Relaxed structures: R-3m RbLaS2(10-14) on F-43m ZrCoBi(110)

2 cells of RbLaS2(10-14) on 3 of ZrCoBi(110), with [1-210] along [1-10]; the film is strained by +1.9% and +1.5% in the plane and −0.5% along its normal. The learned potential PET-MAD placed the film on the substrate, for up to three pairs of terminations. DFT then relaxed up to 6 Å on each side of the interface, with the rest of the substrate held and the rest of the film rigid, and the same atoms of each slab alone.

The interface (33 Bi, 33 Co, 12 La, 12 Rb, 24 S and 33 Zr atoms), relaxed in r2SCAN+rVV10:
147
Lattice="4.361 0 0 0 18.5024 0 0 0 53.76" pbc="T T F"
Bi 4.358 3.041 6.688
Bi 4.358 9.208 6.688
Bi 4.358 15.376 6.688
Co 2.177 4.608 7.126
Zr 4.358 6.137 7.062
Co 2.177 10.776 7.126
Zr 4.358 12.304 7.062
Co 2.177 16.943 7.126
Zr 4.358 18.472 7.062
Zr 2.18 3.105 9.018
Zr 2.18 9.273 9.018
Zr 2.18 15.44 9.018
Co 4.358 1.503 9.063
Co 4.358 7.67 9.063
Co 4.358 13.838 9.063
Bi 2.178 0.031 9.162
Bi 2.178 6.199 9.162
Bi 2.178 12.366 9.162
Bi 4.36 3.071 11.245
Bi 4.36 9.239 11.245
Bi 4.36 15.406 11.245
Co 2.179 4.622 11.291
Zr 0 6.151 11.295
Co 2.179 10.79 11.291
Zr 0 12.318 11.295
Co 2.179 16.957 11.291
Zr 0 18.486 11.295
Bi 2.18 0 13.439
Co 0 1.542 13.439
Zr 2.18 3.084 13.439
Bi 2.18 6.168 13.439
Co 0 7.709 13.439
Zr 2.18 9.251 13.439
Bi 2.18 12.335 13.439
Co 0 13.877 13.439
Zr 2.18 15.419 13.439
Zr 0 0 15.62
Bi 0 3.084 15.62
Co 2.18 4.626 15.62
Zr 0 6.168 15.62
Bi 0 9.251 15.62
Co 2.18 10.793 15.62
Zr 0 12.335 15.62
Bi 0 15.419 15.62
Co 2.18 16.96 15.62
Bi 2.18 0 17.8
Co 0 1.542 17.8
Zr 2.18 3.084 17.8
Bi 2.18 6.168 17.8
Co 0 7.709 17.8
Zr 2.18 9.251 17.8
Bi 2.18 12.335 17.8
Co 0 13.877 17.8
Zr 2.18 15.419 17.8
Zr 0 0 19.981
Bi 0 3.084 19.981
Co 2.18 4.626 19.981
Zr 0 6.168 19.981
Bi 0 9.251 19.981
Co 2.18 10.793 19.981
Zr 0 12.335 19.981
Bi 0 15.419 19.981
Co 2.18 16.96 19.981
Bi 2.18 0 22.161
Co 0 1.542 22.161
Zr 2.18 3.084 22.161
Bi 2.18 6.168 22.161
Co 0 7.709 22.161
Zr 2.18 9.251 22.161
Bi 2.18 12.335 22.161
Co 0 13.877 22.161
Zr 2.18 15.419 22.161
Zr 0.02 6.159 24.347
Bi 0.007 9.25 24.323
Co 2.183 10.788 24.322
Zr 4.357 12.329 24.328
Bi 4.34 15.424 24.321
Co 2.164 16.975 24.343
Zr 4.353 -0.002 24.354
Bi 0.011 3.076 24.366
Co 2.195 4.632 24.358
Co 4.341 13.874 26.448
Co 4.355 1.514 26.541
Bi 2.228 6.207 26.518
Co 0.039 7.701 26.532
Zr 2.199 9.293 26.479
Bi 2.171 12.411 26.481
Zr 2.132 15.447 26.489
Bi 2.163 0.011 26.552
Zr 2.202 3.092 26.576
Co 2.197 10.873 28.498
Bi 0.02 9.361 28.618
Bi 4.274 15.305 28.634
Co 2.267 4.676 28.682
Zr 0.09 6.153 28.7
Co 2.092 16.958 28.721
Zr 4.328 18.346 28.731
Bi 0.06 2.996 28.837
Zr 0.012 12.301 28.823
S 1.116 17.309 30.887
S 0.191 7.11 31.103
La 2.188 14.709 31.173
La 2.38 5.206 31.469
S 0.079 12.668 31.497
Rb 2.567 1.305 31.64
Rb 2.261 9.884 31.605
S 0.259 3.504 32.05
S 2.313 14.715 34.122
S 2.386 5.582 34.419
Rb 0.214 17.503 34.394
Rb 0.183 8.106 34.543
La 0.135 12.776 34.529
La 0.205 3.619 34.754
S 2.329 10.844 34.775
S 2.385 1.597 34.876
S 0.177 3.427 37.523
S 0.177 12.679 37.523
La 2.355 1.466 37.717
Rb 2.354 6.089 37.719
La 2.355 10.717 37.717
Rb 2.354 15.34 37.719
S 0.171 8.751 37.913
S 0.171 18.003 37.913
S 2.357 1.357 40.623
S 2.357 10.609 40.623
Rb 0.174 4.019 40.819
La 0.174 8.647 40.817
Rb 0.174 13.27 40.819
La 0.174 17.898 40.817
S 2.352 6.681 41.013
S 2.352 15.933 41.013
S 0.172 8.559 43.734
S 0.172 17.81 43.734
Rb 2.352 1.94 43.893
La 2.352 6.62 43.924
Rb 2.352 11.191 43.893
La 2.352 15.871 43.924
S 0.167 4.615 44.035
S 0.167 13.867 44.035
La 0.168 4.395 46.809
S 2.353 6.405 46.779
La 0.168 13.646 46.809
S 2.353 15.656 46.779
S 2.348 2.595 47.102
Rb 0.173 9.124 47.08
S 2.348 11.846 47.102
Rb 0.173 18.375 47.08

The strained slab of R-3m RbLaS2(10-14) alone (12 La, 12 Rb and 24 S atoms), relaxed in r2SCAN+rVV10:
48
Lattice="4.361 0 0 0 18.5024 0 0 0 28.8" pbc="T T F"
Rb 2.374 1.033 6.55
S 0.185 7.56 6.559
Rb 2.367 10.284 6.55
S 0.186 16.812 6.559
La 2.365 5.743 6.842
La 2.366 14.995 6.843
S 0.185 3.748 6.864
S 0.187 13 6.864
S 2.366 5.523 9.623
S 2.366 14.775 9.623
La 0.186 3.529 9.737
La 0.187 12.78 9.737
Rb 0.187 8.207 9.78
Rb 0.185 17.46 9.78
S 2.366 1.592 9.926
S 2.367 10.843 9.926
S 0.188 3.464 12.656
S 0.188 12.715 12.656
La 2.366 1.502 12.85
La 2.366 10.753 12.85
Rb 2.366 6.125 12.851
Rb 2.366 15.376 12.851
S 0.183 8.787 13.046
S 0.183 18.039 13.046
S 2.369 1.394 15.756
S 2.369 10.645 15.756
La 0.186 8.683 15.95
La 0.186 17.935 15.95
Rb 0.186 4.055 15.951
Rb 0.186 13.306 15.951
S 2.363 6.718 16.146
S 2.363 15.969 16.146
S 0.183 8.595 18.867
S 0.183 17.846 18.867
Rb 2.364 1.976 19.026
Rb 2.364 11.227 19.026
La 2.363 6.657 19.057
La 2.363 15.908 19.057
S 0.178 4.652 19.167
S 0.178 13.903 19.167
La 0.18 4.431 21.942
S 2.365 6.441 21.912
La 0.18 13.683 21.942
S 2.365 15.692 21.912
S 2.36 2.631 22.235
Rb 0.184 9.16 22.213
S 2.36 11.882 22.235
Rb 0.184 18.411 22.213
